Relaxed structures: P63/mmc CuScO2(10-10) on P63mc InN(11-20)

2 cells of CuScO2(10-10) on 2 of InN(11-20), with [1-210] along [1-100]; the film is strained by +0.6% and −4.5% in the plane and +1.2% along its normal. The learned potential PET-MAD placed the film on the substrate, for up to three pairs of terminations. DFT then relaxed up to 6 Å on each side of the interface, with the rest of the substrate held and the rest of the film rigid, and the same atoms of each slab alone.

The interface (28 Cu, 52 In, 52 N, 56 O and 28 Sc atoms), relaxed in r2SCAN+rVV10:
216
Lattice="0 6.1322 0 -11.4461 0 0 0 0 56" pbc="T T F"
N -10.735 1.997 7.202
N -5.012 1.997 7.202
N -7.873 4.13 7.205
N -2.15 4.13 7.205
In -8.709 2.245 7.452
In -2.986 2.245 7.452
In -5.847 3.882 7.455
In -0.124 3.882 7.455
In -11.436 0.993 8.955
N -7.876 1.031 9
In -5.713 0.993 8.955
N -2.153 1.031 9
N -10.738 5.1 9
In -8.574 5.137 8.957
N -5.014 5.1 9
In -2.851 5.137 8.957
N -10.751 2.032 10.756
N -5.028 2.032 10.756
In -8.581 2.053 10.794
In -2.858 2.053 10.794
In -11.443 4.077 10.794
N -7.89 4.099 10.757
In -5.72 4.077 10.794
N -2.167 4.099 10.757
In -11.435 1.022 12.535
N -7.88 1.022 12.535
In -5.713 1.022 12.535
N -2.157 1.022 12.535
N -10.741 5.11 12.535
In -8.574 5.11 12.535
N -5.018 5.11 12.535
In -2.851 5.11 12.535
N -10.741 2.044 14.305
In -8.574 2.044 14.305
N -5.018 2.044 14.305
In -2.851 2.044 14.305
In -11.435 4.088 14.305
N -7.88 4.088 14.305
In -5.713 4.088 14.305
N -2.157 4.088 14.305
In -11.435 1.022 16.076
N -7.88 1.022 16.076
In -5.713 1.022 16.076
N -2.157 1.022 16.076
N -10.741 5.11 16.076
In -8.574 5.11 16.076
N -5.018 5.11 16.076
In -2.851 5.11 16.076
N -10.741 2.044 17.846
In -8.574 2.044 17.846
N -5.018 2.044 17.846
In -2.851 2.044 17.846
In -11.435 4.088 17.846
N -7.88 4.088 17.846
In -5.713 4.088 17.846
N -2.157 4.088 17.846
In -11.435 1.022 19.616
N -7.88 1.022 19.616
In -5.713 1.022 19.616
N -2.157 1.022 19.616
N -10.741 5.11 19.616
In -8.574 5.11 19.616
N -5.018 5.11 19.616
In -2.851 5.11 19.616
N -10.741 2.044 21.386
In -8.574 2.044 21.386
N -5.018 2.044 21.386
In -2.851 2.044 21.386
In -11.435 4.088 21.386
N -7.88 4.088 21.386
In -5.713 4.088 21.386
N -2.157 4.088 21.386
In -11.435 1.022 23.157
N -7.88 1.022 23.157
In -5.713 1.022 23.157
N -2.157 1.022 23.157
N -10.741 5.11 23.157
In -8.574 5.11 23.157
N -5.018 5.11 23.157
In -2.851 5.11 23.157
N -10.712 2.087 24.85
In -8.56 2.048 24.917
In -2.894 2.08 24.867
In -11.402 4.115 24.941
In -5.776 4.082 24.893
N -2.138 4.098 24.926
N -5.063 2.037 24.956
N -7.936 4.123 25
N -2.153 1.001 26.579
In -0.009 1.085 26.596
In -2.934 5.148 26.647
N -7.883 1.033 26.741
N -5.076 5.102 26.66
N -10.72 5.211 26.709
In -5.717 1.006 26.792
In -8.538 5.128 26.887
In -2.829 2.127 28.223
N -10.869 2.337 28.17
In -8.782 2.271 28.221
In -5.606 3.834 28.285
In -0.316 4.252 28.32
N -2.456 4.193 28.484
N -4.902 1.886 28.585
N -7.655 4.048 28.604
O -1.592 2.144 30.095
Cu -11.127 2.071 30.188
O -9.144 5.628 30.233
O -9.241 2.36 30.382
O -1.202 5.422 30.545
Cu -10.893 5.588 30.503
Sc -8.148 4.006 30.867
Sc -2.362 3.858 30.964
Sc -2.363 0.754 31.263
Sc -8.195 0.9 31.254
O -3.46 2.355 32.044
O -7.073 2.473 31.999
O -3.482 5.329 31.993
O -7.086 5.456 32.017
Cu -5.269 2.443 32.099
Cu -5.286 5.35 32.094
Cu -11.008 0.906 32.922
O -1.387 3.845 32.92
Cu -11.001 3.872 32.931
O -9.177 3.946 32.906
O -1.39 0.824 33.027
O -9.179 0.882 33.007
Sc -8.112 2.438 33.879
Sc -2.476 2.365 33.901
Sc -8.138 5.442 33.889
Sc -2.411 5.38 33.906
Cu -5.286 0.829 34.834
O -3.469 0.798 34.847
O -7.101 0.865 34.837
Cu -5.284 3.921 34.828
O -7.097 3.937 34.859
O -3.47 3.898 34.867
Cu -11.003 2.383 35.737
O -9.179 2.372 35.736
O -1.381 2.375 35.735
Cu -11.003 5.449 35.737
O -9.179 5.438 35.736
O -1.381 5.441 35.735
Sc -8.14 0.842 36.693
Sc -2.417 0.84 36.694
Sc -8.14 3.909 36.693
Sc -2.417 3.906 36.694
Cu -5.28 2.385 37.648
Cu -5.28 5.451 37.648
O -7.104 2.377 37.652
O -3.455 2.371 37.652
O -7.104 5.443 37.652
O -3.455 5.437 37.652
O -9.179 0.839 38.552
O -1.381 0.842 38.551
Cu -11.003 0.85 38.553
Cu -11.003 3.916 38.553
O -9.179 3.905 38.552
O -1.381 3.908 38.551
Sc -8.14 2.376 39.51
Sc -2.417 2.373 39.51
Sc -8.14 5.442 39.51
Sc -2.417 5.439 39.51
O -7.104 0.844 40.468
O -3.455 0.838 40.468
Cu -5.28 0.852 40.464
O -7.104 3.91 40.468
Cu -5.28 3.918 40.464
O -3.455 3.904 40.468
Cu -11.003 2.383 41.37
O -9.179 2.372 41.368
O -1.381 2.375 41.368
Cu -11.003 5.449 41.37
O -9.179 5.438 41.368
O -1.381 5.441 41.368
Sc -8.14 0.842 42.326
Sc -2.417 0.84 42.326
Sc -8.14 3.909 42.326
Sc -2.417 3.906 42.326
O -7.104 2.377 43.284
Cu -5.28 2.385 43.28
O -3.455 2.371 43.285
O -7.104 5.443 43.284
O -3.455 5.437 43.285
Cu -5.28 5.451 43.28
Cu -11.002 0.841 44.188
O -9.19 0.843 44.154
O -1.369 0.839 44.153
Cu -11.002 3.907 44.188
O -9.19 3.909 44.154
O -1.369 3.905 44.153
Sc -8.195 2.376 45.123
Sc -2.36 2.373 45.124
Sc -8.195 5.442 45.123
Sc -2.36 5.439 45.124
O -7.103 0.842 46.019
Cu -5.279 0.842 46.013
O -3.454 0.839 46.02
O -7.103 3.908 46.019
Cu -5.279 3.908 46.013
O -3.454 3.905 46.02
Cu -11.002 2.376 46.868
Cu -11.002 5.442 46.868
O -9.176 2.375 47.014
O -1.384 2.372 47.014
O -9.176 5.441 47.014
O -1.384 5.439 47.014
Sc -7.936 0.843 47.883
Sc -2.618 0.841 47.885
Sc -7.936 3.909 47.883
Sc -2.618 3.907 47.885
O -7.099 2.376 48.817
Cu -5.278 2.377 48.78
O -3.457 2.373 48.818
O -7.099 5.442 48.817
Cu -5.278 5.443 48.78
O -3.457 5.44 48.818

The strained slab of P63/mmc CuScO2(10-10) alone (28 Cu, 56 O and 28 Sc atoms), relaxed in r2SCAN+rVV10:
112
Lattice="0 6.1322 0 -11.4461 0 0 0 0 32" pbc="T T F"
O -9.197 2.388 6.694
O -1.386 2.388 6.695
O -9.197 5.454 6.694
O -1.386 5.454 6.695
Cu -11.015 2.389 6.775
Cu -11.015 5.453 6.775
Sc -8.362 0.855 7.624
Sc -2.222 0.855 7.625
Sc -8.361 3.921 7.624
Sc -2.223 3.921 7.625
O -7.117 2.388 8.492
O -3.468 2.388 8.492
O -7.117 5.454 8.492
O -3.468 5.455 8.491
Cu -5.292 2.387 8.632
Cu -5.293 5.455 8.631
Cu -11.016 0.853 9.493
O -9.195 0.854 9.489
O -1.39 0.855 9.489
Cu -11.016 3.922 9.492
O -9.195 3.921 9.489
O -1.39 3.922 9.489
Sc -8.092 2.387 10.382
Sc -2.494 2.388 10.383
Sc -8.091 5.454 10.382
Sc -2.496 5.454 10.383
Cu -5.292 0.857 11.314
Cu -5.292 3.918 11.315
O -7.101 0.855 11.353
O -3.483 0.855 11.354
O -7.101 3.92 11.353
O -3.483 3.921 11.354
Cu -11.015 2.397 12.229
O -9.191 2.386 12.228
O -1.394 2.389 12.227
Cu -11.015 5.463 12.229
O -9.191 5.452 12.228
O -1.394 5.455 12.227
Sc -8.153 0.856 13.185
Sc -2.429 0.854 13.186
Sc -8.153 3.922 13.185
Sc -2.429 3.92 13.186
O -7.117 2.391 14.144
Cu -5.292 2.399 14.14
O -3.468 2.384 14.144
O -7.117 5.457 14.144
Cu -5.292 5.465 14.14
O -3.468 5.45 14.144
Cu -11.015 0.864 15.046
O -9.191 0.853 15.044
O -1.394 0.856 15.043
Cu -11.015 3.93 15.046
O -9.191 3.919 15.044
O -1.394 3.922 15.043
Sc -8.153 2.389 16.002
Sc -2.429 2.387 16.002
Sc -8.153 5.455 16.002
Sc -2.429 5.453 16.002
O -7.117 0.858 16.96
Cu -5.292 0.866 16.956
O -3.468 0.851 16.96
O -7.117 3.924 16.96
Cu -5.292 3.932 16.956
O -3.468 3.917 16.96
Cu -11.015 2.397 17.862
O -9.191 2.386 17.86
O -1.394 2.389 17.86
Cu -11.015 5.463 17.862
O -9.191 5.452 17.86
O -1.394 5.455 17.86
Sc -8.153 0.856 18.818
Sc -2.429 0.854 18.819
Sc -8.153 3.922 18.818
Sc -2.429 3.92 18.819
O -7.117 2.391 19.776
Cu -5.292 2.399 19.772
O -3.468 2.384 19.777
O -7.117 5.457 19.776
Cu -5.292 5.465 19.772
O -3.468 5.45 19.777
O -9.202 0.856 20.646
O -1.382 0.853 20.645
O -9.202 3.922 20.646
O -1.382 3.919 20.645
Cu -11.014 0.855 20.68
Cu -11.014 3.921 20.68
Sc -8.208 2.389 21.615
Sc -2.373 2.386 21.616
Sc -8.208 5.456 21.615
Sc -2.373 5.453 21.616
O -7.115 0.856 22.511
Cu -5.291 0.856 22.505
O -3.467 0.853 22.513
O -7.115 3.922 22.511
Cu -5.291 3.922 22.505
O -3.467 3.919 22.513
Cu -11.015 2.39 23.36
Cu -11.015 5.456 23.36
O -9.189 2.389 23.506
O -1.396 2.386 23.507
O -9.189 5.455 23.506
O -1.396 5.452 23.507
Sc -7.949 0.857 24.376
Sc -2.631 0.854 24.377
Sc -7.949 3.923 24.376
Sc -2.631 3.92 24.377
O -7.112 2.389 25.309
Cu -5.291 2.391 25.272
O -3.47 2.387 25.31
O -7.112 5.455 25.309
Cu -5.291 5.457 25.272
O -3.47 5.453 25.31
